Relaxed point defects in P4Cu3AuN8 (P-4)

Each is one defect in a periodic cell, named by the atoms that it adds and removes. Nearby atoms may have rearranged, and its site needn't be the most stable one. Unless it was free, the lattice is the bulk crystal's, which may come from another functional.

One interstitial H atom (Au6Cu18HN48P24, charge +1), loosely relaxed in r2SCAN:
97
Lattice="-4.5764 -4.5764 -7.6651 -4.5764 -4.5764 7.6651 -4.5764 9.1528 0" pbc="T T T"
P -4.62 -2.305 -5.737
Cu -6.871 0 -5.684
P -9.163 2.287 -5.714
N -5.746 -3.023 -4.774
N -8.025 -1.567 -4.762
N -5.731 1.571 -4.756
N -8.023 3.014 -4.766
P -2.361 -2.331 -3.891
P -6.866 -6.856 -3.832
Cu -4.598 -4.578 -3.835
P -6.881 -2.293 -3.828
Cu -9.159 0.004 -3.825
Cu -4.617 -0.006 -3.842
P -6.879 2.293 -3.824
N -6.14 -5.719 -2.892
N -7.599 -3.438 -2.891
N -6.154 -1.145 -2.893
N -7.606 1.148 -2.891
N -6.15 3.442 -2.894
N -7.605 5.727 -2.884
Cu -9.157 -2.298 -1.953
Cu -4.604 -2.293 -1.952
P -11.447 -0.006 -1.955
Cu -9.159 2.289 -1.958
P -6.873 -4.58 -1.946
P -6.883 0.002 -1.948
P -2.376 0.064 -1.928
Cu -4.612 2.307 -1.94
P -6.869 4.582 -1.946
N -8.054 -5.247 -1.015
N -10.265 -3.935 -1.02
N -5.691 -3.919 -1.013
N -8.065 -0.657 -1.015
N -3.512 -0.648 -1.01
N -10.282 0.644 -1.002
N -5.709 0.667 -1.009
N -8.047 3.931 -1.008
N -3.476 3.897 -1.006
N -5.668 5.249 -1.017
P -9.164 -4.59 0.002
P -4.584 -4.571 0.008
Au -6.892 -2.293 -0.033
Au -2.311 -2.278 -0.027
P -9.163 0 0.01
P -4.619 0.007 0.02
P -0.028 -0.01 -0.007
Au -11.439 2.284 -0.014
Au -6.89 2.298 -0.007
Au -2.305 2.253 0.019
P -4.578 4.557 0.022
Au -11.379 -2.291 0.07
N -8.52 -8.057 1
N -9.847 -5.697 1.002
N -8.512 -3.489 1.032
N -3.922 -3.461 1.018
N -9.822 -1.106 1.035
N -5.264 -1.105 1.029
N -8.507 1.1 1.035
N -3.939 1.107 1.025
N -9.819 3.474 1.031
N -5.254 3.47 1.036
N -3.914 5.68 1.021
N -5.253 8.034 1.007
Cu -6.883 -4.561 1.875
P -4.591 -2.282 1.949
P -9.16 -2.297 1.96
Cu -11.475 0 1.952
Cu -6.879 -0.002 1.96
Cu -2.308 -0.009 1.958
P -9.168 2.284 1.957
P -4.592 2.286 1.963
Cu -6.871 4.573 1.958
N -8.05 -6.155 2.869
N -5.737 -3.021 2.887
N -8.01 -1.568 2.889
N -3.443 -1.563 2.897
N -10.313 1.564 2.912
N -5.738 1.558 2.895
N -8.039 2.995 2.931
N -5.731 6.144 2.891
Cu -8.999 4.693 3.663
P -6.875 -2.291 3.826
Cu -4.576 -0.002 3.844
P -6.869 2.273 3.84
Cu -9.151 -0.017 3.851
N -6.255 -5.657 4.696
N -7.643 -3.413 4.76
N -6.135 -1.177 4.779
N -7.574 1.1 4.766
N -6.152 3.416 4.781
N -7.584 5.726 4.776
H -9.974 3.097 5.168
Cu -4.576 -2.293 5.705
P -6.855 -0.041 5.723
Cu -8.786 2.101 6.064
N -5.697 -3.943 6.608
N -8.085 3.899 6.616

One interstitial H atom (Au6Cu18HN48P24, charge -1), loosely relaxed in r2SCAN:
97
Lattice="-4.5764 -4.5764 -7.6651 -4.5764 -4.5764 7.6651 -4.5764 9.1528 0" pbc="T T T"
P -9.135 2.342 -5.78
Cu -6.895 -0.041 -5.741
P -4.546 -2.312 -5.645
N -8.03 -1.597 -4.782
N -5.749 1.551 -4.792
N -7.997 3.013 -4.785
N -5.738 -3.005 -4.733
N -3.435 -1.55 -4.695
Cu -9.159 0.018 -3.877
P -11.422 2.296 -3.856
P -6.89 -2.291 -3.824
Cu -4.635 0.002 -3.83
P -6.881 2.284 -3.847
Cu -9.154 4.557 -3.806
P -6.851 6.86 -3.8
N -6.141 -5.718 -2.892
N -7.606 -3.437 -2.88
N -6.183 -1.136 -2.897
N -7.614 1.144 -2.908
N -6.14 3.413 -2.897
N -7.575 5.703 -2.888
P -11.403 -0.017 -1.994
P -6.9 0.003 -1.954
Cu -9.16 2.29 -1.96
Cu -4.581 2.28 -1.977
P -6.846 4.571 -1.95
P -6.869 -4.581 -1.943
Cu -9.161 -2.312 -1.944
Cu -4.627 -2.326 -1.914
P -2.368 -0.05 -1.936
N -3.599 -0.729 -1.08
N -8.023 -5.228 -0.996
N -10.258 -3.964 -1.004
N -5.674 -3.919 -1.019
N -8.069 -0.66 -1.017
N -1.285 0.574 -0.966
N -10.26 0.663 -1.032
N -5.733 0.662 -1.007
N -8.036 3.926 -1.014
N -3.472 3.894 -1.018
N -5.672 5.221 -1.023
H -8.515 -7.711 -0.803
P -9.043 -8.918 -0.136
Au -11.452 -2.288 -0.091
P -9.143 -4.611 0.017
Au -6.891 -2.294 0.008
P -9.17 0.004 0.002
P -4.619 -0.023 -0.012
Au -6.875 2.297 -0.031
Au -2.229 2.294 -0.023
P -9.132 4.594 -0.001
P -4.573 4.572 0.001
Au -2.227 -2.193 0.175
Au -11.374 2.342 0.155
N -5.162 8.096 0.93
N -9.778 -5.719 1.048
N -8.508 -3.478 1.022
N -3.899 -3.431 0.991
N -9.825 -1.108 1.02
N -5.274 -1.109 1.034
N -8.499 1.1 1.029
N -3.932 1.077 0.989
N -9.767 3.496 1.044
N -5.235 3.455 1.01
N -3.9 5.663 1.022
N -8.426 -8.125 1.259
P -9.177 -2.299 1.946
Cu -11.377 -0.025 1.917
Cu -6.899 -0.015 1.946
Cu -2.22 0.021 1.89
P -4.581 2.256 1.922
Cu -6.884 -4.585 1.971
P -4.59 -2.282 1.954
P -9.132 2.291 1.971
Cu -6.835 4.573 1.961
N -5.739 -3.027 2.885
N -8.03 -1.587 2.895
N -3.454 -1.565 2.912
N -5.721 1.531 2.872
N -10.268 1.587 2.932
N -7.979 3.005 2.902
N -5.699 6.185 2.863
P -6.898 -2.327 3.835
Cu -9.152 -0.003 3.841
Cu -4.564 -0.006 3.834
P -6.842 2.263 3.828
Cu -4.592 -4.551 3.889
N -6.092 3.406 4.745
N -7.539 5.69 4.707
N -6.151 -5.733 4.802
N -7.643 -3.469 4.752
N -6.162 -1.181 4.764
N -7.565 1.12 4.762
Cu -4.597 -2.221 5.525
P -6.866 -0.026 5.717
Cu -9.166 2.274 5.784
N -8.021 3.882 6.577

One interstitial H atom (Au6Cu18HN48P24, atomic moments summing to 0.8 μB), loosely relaxed in r2SCAN:
97
Lattice="-4.5764 -4.5764 -7.6651 -4.5764 -4.5764 7.6651 -4.5764 9.1528 0" pbc="T T T"
P -9.153 4.559 -7.642
P -4.572 -2.312 -5.707
Cu -6.861 -0.014 -5.714
P -9.152 2.265 -5.721
N -5.738 -2.997 -4.765
N -8.027 -1.559 -4.778
N -5.735 1.558 -4.768
N -8.019 2.99 -4.769
Cu -4.588 -4.584 -3.825
P -6.874 -2.267 -3.842
Cu -9.16 -0.005 -3.831
Cu -4.575 -0.003 -3.822
P -6.877 2.28 -3.827
P -6.865 6.854 -3.831
N -6.165 -5.727 -2.894
N -7.594 -3.408 -2.913
N -6.145 -1.134 -2.901
N -7.597 1.139 -2.887
N -6.146 3.422 -2.896
N -7.59 5.709 -2.902
P -6.872 -4.547 -1.972
Cu -9.156 -2.292 -1.972
Cu -4.58 -2.29 -1.954
P -11.437 -0.027 -1.97
Cu -9.166 2.285 -1.955
Cu -4.584 2.279 -1.951
P -6.867 4.57 -1.956
P -6.871 -0.004 -1.946
P -2.296 -0.019 -1.939
N -8.078 -5.111 -1.052
N -10.241 0.62 -1.051
N -10.3 -3.915 -0.993
N -5.677 -3.91 -1.031
N -8.04 -0.677 -1.012
N -3.49 -0.679 -1.025
N -5.687 0.653 -1.013
N -8.052 3.917 -1.021
N -3.488 3.9 -1.025
N -5.685 5.225 -1.024
H -8.022 -7.368 -0.905
Au -6.784 -6.768 -0.005
P -9.165 -4.554 0.008
P -4.581 -4.577 -0.008
Au -11.467 -2.278 -0.023
Au -6.866 -2.295 0.022
Au -2.307 -2.308 0.024
P -9.16 -0.021 -0.008
P -4.582 -0.011 0.002
Au -6.881 2.281 -0.013
Au -2.283 2.298 0.021
P -4.586 4.563 0
N -9.785 -5.703 1.007
N -8.507 -3.464 1.034
N -3.931 -3.49 1.031
N -9.825 -1.11 1.025
N -5.239 -1.113 1.026
N -8.5 1.087 1.013
N -3.917 1.096 1.014
N -9.826 3.449 1.01
N -5.251 3.454 1.009
N -3.915 5.652 1.024
N -5.249 7.999 0.998
N -8.519 -8.137 1.125
Cu -11.447 -0.013 1.926
Cu -6.881 -0.022 1.945
P -4.585 2.279 1.942
Cu -6.863 4.56 1.947
Cu -6.883 -4.569 1.974
P -9.17 -2.287 1.961
P -4.587 -2.298 1.956
Cu -2.289 -0.007 1.972
P -9.15 2.264 1.952
N -8.008 -6.153 2.899
N -5.733 -3.017 2.903
N -8.023 -1.576 2.912
N -3.443 -1.579 2.901
N -5.726 1.545 2.882
N -10.301 1.557 2.892
N -8.008 2.986 2.887
N -5.718 6.133 2.89
P -6.876 -2.299 3.843
Cu -9.163 -0.005 3.841
Cu -4.58 0.003 3.831
P -6.868 2.261 3.825
P -6.867 6.846 3.825
Cu -9.157 4.56 3.858
N -7.565 5.654 4.695
N -6.143 -5.731 4.774
N -7.59 -3.444 4.783
N -6.138 -1.163 4.787
N -7.595 1.119 4.759
N -6.14 3.39 4.769
P -6.88 -0.009 5.722
Cu -9.151 2.281 5.709
Cu -4.648 -2.261 5.777
N -8.052 3.918 6.644
N -5.701 -3.944 6.672
